Relaxed point defects in LaMoN3 (R3c)

Each is one defect in a periodic cell, named by the atoms that it adds and removes. Nearby atoms may have rearranged, and its site needn't be the most stable one. Unless it was free, the lattice is the bulk crystal's, which may come from another functional.

One N vacancy (La16Mo16N47), relaxed in PBEsol:
79
Lattice="-5.6514 -3.2628 -9.186 0 -6.5256 9.186 0 0 27.5581" pbc="T T T"
Mo -2.803 -1.652 -4.43
N -4.069 -2.754 -3.621
N -4.434 -4.371 -1.307
La -2.768 -1.624 -1.034
Mo -2.785 -4.859 0.121
N -3.092 -3.156 0.948
N -1.316 -0.935 1.152
N -4.144 -5.725 1.255
Mo -2.765 -1.669 2.399
N -1.54 -2.719 3.3
N -4.409 -7.38 3.491
La -2.747 -4.915 3.521
La -0.025 -0.024 3.554
Mo -0.011 -3.269 4.755
N -4.131 -4.033 5.411
N -1.262 -4.361 5.59
N -0.36 -1.613 5.565
N -2.958 -6.616 5.782
La -2.862 -1.653 5.825
La -5.603 -6.492 5.852
Mo -2.821 -4.911 7.048
N -2.528 -3.188 7.801
N -5.29 -8.148 7.874
N -4.386 -5.409 7.926
N -1.527 -5.829 8.04
La -0.005 -3.297 8.138
Mo -2.812 -1.647 9.34
N -4.141 -7.064 10.223
N -4.055 -2.761 10.185
N -1.22 -2.137 10.227
La -5.592 -9.723 10.337
N -0.185 -4.872 10.315
La -2.798 -4.954 10.482
Mo -0.005 -3.463 11.448
Mo -5.645 -3.285 11.632
N -4.419 -8.872 12.451
N -4.407 -4.364 12.49
N -1.584 -3.7 12.478
N -2.657 -6.569 12.623
La -5.601 -6.576 12.746
Mo -2.822 -4.891 13.936
N -1.296 -1.078 14.702
N -1.234 -5.39 14.765
N -3.192 -3.223 14.769
N -4.097 -5.875 14.939
Mo -5.642 -6.546 16.207
Mo -0.009 -6.515 16.209
Mo -2.84 -1.677 16.2
N -1.543 -2.716 17.015
N -4.411 -7.581 17.142
N -1.585 -7.032 17.057
N -5.488 -4.933 17.255
La -2.85 -4.897 17.313
Mo -5.604 -3.377 18.427
Mo -0.009 -3.248 18.509
N -1.3 -4.339 19.298
N -0.366 -1.606 19.349
N -3.143 -6.544 19.375
N -4.07 -3.829 19.432
La -5.646 -6.5 19.608
Mo -2.817 -4.883 20.797
N -1.47 -6.01 21.607
N -2.48 -3.25 21.65
N -5.376 -8.16 21.66
N -4.356 -5.45 21.686
La -2.874 -8.14 21.919
Mo -0.028 -6.448 23.09
N -1.202 -2.28 23.937
N -4.112 -7.054 24.006
N -0.216 -4.945 24.067
La -0.012 -0.055 24.247
La -2.834 -4.894 24.272
N -4.406 -8.78 26.289
N -1.627 -3.855 26.25
N -2.637 -6.579 26.388
La -0.023 -6.516 26.55
N -1.262 -5.419 28.567
La -2.833 -8.15 28.811
N -1.582 -7.082 30.845
